Relaxed crystal structures

Mg4Se3S (R3m), relaxed in r2SCAN:
{"group": "R3m", "cell": {"a": 4.153, "c": 40.74}, "sites": [["Mg", "3a", 0, 0, 0], ["Mg", "3a", 0, 0, 0.2483], ["Mg", "3a", 0, 0, 0.4966], ["Mg", "3a", 0, 0, 0.7448], ["Se", "3a", 0, 0, 0.1851], ["Se", "3a", 0, 0, 0.4334], ["Se", "3a", 0, 0, 0.9368], ["S", "3a", 0, 0, 0.6846]]}
